Relaxed structures from a DFT study of NbH2 (Fm-3m)

They can include metastable forms and reference structures, such as a clean host or a free molecule. Learned potentials proposed many of the starting structures, and made any amorphous part.

A crystal (2 H and 1 Nb atoms), relaxed in rev-vdW-DF2:
3
Lattice="0 2.2741 2.2741 2.2741 0 2.2741 2.2741 2.2741 0" pbc="T T T"
Nb 0 0 0
H 1.137 1.137 1.137
H 3.411 3.411 3.411
